Relaxed surfaces of GaMnCoNi (F-43m)

Miller indices refer to the conventional cell with roughly a = 5.7 Å. A slab's termination, or an adsorbate's site, needn't be the most stable one. Unless it was free, the lattice is the bulk crystal's, which may come from another functional.

A (110) slab (5 Co, 5 Ga, 5 Mn and 5 Ni atoms, net moment 26.2 μB), relaxed in r2SCAN:
20
Lattice="4.058 0 0 0 5.7388 0 0 0 22.3959" pbc="T T F"
Mn 0 2.87 7.089
Ga 0 5.734 7.089
Co 2.029 1.363 7.188
Ni 2.029 4.361 7.227
Mn 2.029 0.008 9.197
Ni 0 1.443 9.171
Ga 2.029 2.86 9.153
Co 0 4.309 9.156
Ga 0 0.004 11.198
Co 2.029 1.449 11.198
Mn 0 2.876 11.198
Ni 2.029 4.292 11.198
Mn 2.029 0.008 13.199
Ni 0 1.443 13.225
Ga 2.029 2.86 13.243
Co 0 4.309 13.24
Co 2.029 1.363 15.208
Ni 2.029 4.361 15.169
Mn 0 2.87 15.307
Ga 0 5.734 15.307

A (110) slab with H added as an adsorbate (10 Co, 10 Ga, 1 H, 10 Mn and 10 Ni atoms, net moment 52.3 μB), relaxed in r2SCAN with the first 24 atoms held:
41
Lattice="4.058 5.7388 0 -4.058 5.7388 0 0 0 22.3959" pbc="T T F"
Mn 0 2.87 5.839
Ga 0 5.734 5.839
Mn 0 8.609 5.839
Ga 0 11.472 5.839
Co -2.029 7.101 5.938
Co 2.029 7.101 5.938
Ni -2.029 4.361 5.977
Ni 2.029 4.361 5.977
Ni 0 1.443 7.921
Co 0 4.309 7.906
Mn -2.029 5.747 7.947
Mn 2.029 5.747 7.947
Ni 0 7.182 7.921
Ga -2.029 8.599 7.903
Ga 2.029 8.599 7.903
Co 0 10.048 7.906
Ga 0 0.004 9.948
Mn 0 2.876 9.948
Ni -2.029 4.292 9.948
Ni 2.029 4.292 9.948
Ga 0 5.742 9.948
Co -2.029 7.188 9.948
Co 2.029 7.188 9.948
Mn 0 8.615 9.948
Ni 0.001 1.446 11.981
Co -0.002 4.306 11.989
Mn 2.029 5.739 11.951
Mn -2.029 5.759 11.953
Ni -0.001 7.185 11.982
Ga -2.029 8.598 11.967
Ga 2.03 8.597 12.004
Co 0.001 10.044 11.988
Ni 2.027 4.324 13.927
Ni -2.029 4.379 13.911
Ga 0.007 5.711 14.049
Co -2.029 7.093 14.007
Co 2.029 7.083 13.971
Ga -0.009 11.447 14.048
Mn -0.02 2.87 14.074
Mn 0.022 8.608 14.071
H 1.99 2.892 14.825

A (110) slab with N added as an adsorbate (10 Co, 10 Ga, 10 Mn, 1 N and 10 Ni atoms, net moment 51.4 μB), relaxed in r2SCAN with the first 24 atoms held:
41
Lattice="4.058 5.7388 0 -4.058 5.7388 0 0 0 22.3959" pbc="T T F"
Mn 0 2.87 5.839
Ga 0 5.734 5.839
Mn 0 8.609 5.839
Ga 0 11.472 5.839
Co -2.029 7.101 5.938
Co 2.029 7.101 5.938
Ni -2.029 4.361 5.977
Ni 2.029 4.361 5.977
Ni 0 1.443 7.921
Co 0 4.309 7.906
Mn -2.029 5.747 7.947
Mn 2.029 5.747 7.947
Ni 0 7.182 7.921
Ga -2.029 8.599 7.903
Ga 2.029 8.599 7.903
Co 0 10.048 7.906
Ga 0 0.004 9.948
Mn 0 2.876 9.948
Ni -2.029 4.292 9.948
Ni 2.029 4.292 9.948
Ga 0 5.742 9.948
Co -2.029 7.188 9.948
Co 2.029 7.188 9.948
Mn 0 8.615 9.948
Mn -2.029 5.708 11.941
Ga -2.029 8.603 11.941
Ni 0.031 1.454 12.001
Co 0.027 4.3 12.014
Mn 2.029 5.787 11.95
Ni -0.031 7.193 12.001
Ga 2.029 8.603 11.991
Co -0.027 10.039 12.014
Ni -2.029 4.29 13.923
Ni 2.029 4.543 14.014
Co -2.029 6.947 13.994
Co 2.029 7.178 13.961
Mn 0.086 2.868 14.136
Ga -4.043 5.735 14.051
Ga -0.015 5.735 14.051
Mn -0.086 8.607 14.136
N -2.029 8.597 14.639

A (110) slab (10 Co, 10 Ga, 10 Mn and 10 Ni atoms, net moment 52.3 μB), relaxed in r2SCAN with the first 24 atoms held:
40
Lattice="4.058 5.7388 0 -4.058 5.7388 0 0 0 22.3959" pbc="T T F"
Mn 0 2.87 5.839
Ga 0 5.734 5.839
Mn 0 8.609 5.839
Ga 0 11.472 5.839
Co -2.029 7.101 5.938
Co 2.029 7.101 5.938
Ni -2.029 4.361 5.977
Ni 2.029 4.361 5.977
Ni 0 1.443 7.921
Co 0 4.309 7.906
Mn -2.029 5.747 7.947
Mn 2.029 5.747 7.947
Ni 0 7.182 7.921
Ga -2.029 8.599 7.903
Ga 2.029 8.599 7.903
Co 0 10.048 7.906
Ga 0 0.004 9.948
Mn 0 2.876 9.948
Ni -2.029 4.292 9.948
Ni 2.029 4.292 9.948
Ga 0 5.742 9.948
Co -2.029 7.188 9.948
Co 2.029 7.188 9.948
Mn 0 8.615 9.948
Mn -2.029 5.748 11.948
Mn 2.029 5.748 11.949
Ni 0 1.444 11.975
Co 0 4.309 11.99
Ni 0 7.182 11.975
Ga -2.029 8.599 11.993
Ga 2.029 8.599 11.992
Co 0 10.048 11.99
Ni -2.029 4.362 13.918
Ni 2.029 4.362 13.919
Co -2.029 7.101 13.957
Co 2.029 7.1 13.957
Mn 0 2.871 14.056
Ga 0 5.733 14.056
Mn 0 8.61 14.056
Ga 0 11.472 14.056
